Relaxed structures from a DFT study of MoBr3 adsorbed on Si-terminated tetragonal MoSi2(112)

They can include metastable forms and reference structures, such as a clean host or a free molecule. Learned potentials proposed many of the starting structures, and made any amorphous part.

A slab (Br3Mo25Si60), relaxed in rev-vdW-DF2 with the first 48 atoms held:
88
Lattice="12.8556 0 0 -3.222 9.6417 0 0 0 25" pbc="T T F"
Si 3.178 3.18 6
Si 9.606 3.18 6
Si -0.039 6.394 6
Si 6.389 6.394 6
Si 3.172 9.608 6
Si 9.6 9.608 6
Si 5.609 2.397 6.673
Si 12.036 2.397 6.673
Si 2.392 5.611 6.673
Si 8.82 5.611 6.673
Si -0.825 8.825 6.673
Si 5.603 8.825 6.673
Mo 1.581 1.583 7.321
Mo 8.009 1.583 7.321
Mo 4.793 4.797 7.321
Mo 11.22 4.797 7.321
Mo 1.576 8.011 7.321
Mo 8.004 8.011 7.321
Si 3.982 0.769 7.968
Si 10.41 0.769 7.968
Si 0.765 3.983 7.968
Si 7.193 3.983 7.968
Si 3.977 7.197 7.968
Si 10.404 7.197 7.968
Si 3.196 3.199 8.641
Si 9.624 3.199 8.641
Si -0.02 6.413 8.641
Si 6.407 6.413 8.641
Si 3.191 9.627 8.641
Si 9.619 9.627 8.641
Mo 5.597 2.385 9.289
Mo 12.024 2.385 9.289
Mo 2.38 5.599 9.289
Mo 8.808 5.599 9.289
Mo -0.836 8.813 9.289
Mo 5.591 8.813 9.289
Si 1.57 1.571 9.937
Si 7.997 1.571 9.937
Si 4.781 4.785 9.937
Si 11.209 4.785 9.937
Si 1.564 7.999 9.937
Si 7.992 7.999 9.937
Si 4 0.787 10.609
Si 10.428 0.787 10.609
Si 0.784 4.001 10.609
Si 7.212 4.001 10.609
Si 3.995 7.215 10.609
Si 10.423 7.215 10.609
Mo 6.399 6.403 11.245
Mo 3.186 3.191 11.256
Mo 9.614 3.204 11.26
Mo -0.016 6.4 11.254
Mo 3.191 9.623 11.269
Mo 9.603 9.609 11.261
Si 5.606 2.406 11.842
Si 12.02 2.41 11.845
Si 2.394 5.617 11.843
Si -0.825 8.817 11.844
Si 8.833 5.604 11.853
Si 5.605 8.828 11.854
Si 8.009 8.008 12.573
Si 1.575 1.567 12.733
Si 4.802 4.791 12.728
Si 8.025 1.563 12.769
Si 11.21 4.797 12.799
Si 1.569 7.999 12.759
Mo 4.008 0.812 13.167
Mo 10.45 0.8 13.169
Mo 0.811 4.021 13.166
Mo 7.23 4.012 13.166
Mo -2.407 7.234 13.168
Mo 4.013 7.237 13.172
Si 3.207 3.163 13.853
Si 9.621 3.173 13.863
Si -0.017 6.392 13.861
Si 6.411 6.395 13.86
Si 3.187 9.582 13.863
Si 9.59 9.557 13.981
Si -0.617 2.319 14.298
Si 5.765 2.363 14.307
Si 2.565 5.567 14.312
Si -0.754 8.852 14.313
Si 8.792 5.696 14.428
Si 5.735 8.768 14.436
Mo 8.03 8.004 15.085
Br 9.513 9.487 16.742
Br 8.713 5.872 16.784
Br 5.889 8.683 16.793

A slab (Br3Mo25Si60), relaxed in rev-vdW-DF2 with the first 48 atoms held:
88
Lattice="12.8556 0 0 -3.222 9.6417 0 0 0 25" pbc="T T F"
Si 3.178 3.18 6
Si 9.606 3.18 6
Si -0.039 6.394 6
Si 6.389 6.394 6
Si 3.172 9.608 6
Si 9.6 9.608 6
Si 5.609 2.397 6.673
Si 12.036 2.397 6.673
Si 2.392 5.611 6.673
Si 8.82 5.611 6.673
Si -0.825 8.825 6.673
Si 5.603 8.825 6.673
Mo 1.581 1.583 7.321
Mo 8.009 1.583 7.321
Mo 4.793 4.797 7.321
Mo 11.22 4.797 7.321
Mo 1.576 8.011 7.321
Mo 8.004 8.011 7.321
Si 3.982 0.769 7.968
Si 10.41 0.769 7.968
Si 0.765 3.983 7.968
Si 7.193 3.983 7.968
Si 3.977 7.197 7.968
Si 10.404 7.197 7.968
Si 3.196 3.199 8.641
Si 9.624 3.199 8.641
Si -0.02 6.413 8.641
Si 6.407 6.413 8.641
Si 3.191 9.627 8.641
Si 9.619 9.627 8.641
Mo 5.597 2.385 9.289
Mo 12.024 2.385 9.289
Mo 2.38 5.599 9.289
Mo 8.808 5.599 9.289
Mo -0.836 8.813 9.289
Mo 5.591 8.813 9.289
Si 1.57 1.571 9.937
Si 7.997 1.571 9.937
Si 4.781 4.785 9.937
Si 11.209 4.785 9.937
Si 1.564 7.999 9.937
Si 7.992 7.999 9.937
Si 4 0.787 10.609
Si 10.428 0.787 10.609
Si 0.784 4.001 10.609
Si 7.212 4.001 10.609
Si 3.995 7.215 10.609
Si 10.423 7.215 10.609
Mo 9.605 3.191 11.225
Mo 3.2 3.185 11.255
Mo -0.052 6.41 11.306
Mo 6.407 6.403 11.263
Mo 3.18 9.611 11.254
Mo 9.613 9.627 11.273
Si 5.616 2.394 11.837
Si 12.017 2.402 11.849
Si 8.8 5.612 11.836
Si 5.627 8.813 11.847
Si 2.404 5.6 11.857
Si -0.826 8.805 11.864
Si 11.21 4.773 12.581
Si 1.593 1.622 12.68
Si 8 1.587 12.682
Si 1.58 8.033 12.713
Si 4.782 4.804 12.766
Si 8.001 8.003 12.796
Mo 0.796 4.018 13.143
Mo 4.034 0.82 13.165
Mo 10.447 0.821 13.171
Mo 7.218 3.993 13.159
Mo 4.022 7.239 13.174
Mo 10.43 7.231 13.274
Si -0.014 0.053 13.832
Si 6.369 -0.001 13.856
Si 3.137 3.227 13.871
Si 6.412 6.439 13.863
Si -0.042 6.391 13.999
Si 9.516 3.06 14.113
Si 11.981 2.549 14.331
Si 5.56 2.555 14.309
Si 8.906 5.462 14.283
Si 2.313 5.821 14.344
Si -0.86 9.05 14.329
Si 5.509 9.062 14.318
Mo 11.212 4.814 15.088
Br 9.984 7.104 16.112
Br 9.577 3.145 16.627
Br 0.128 5.069 16.952
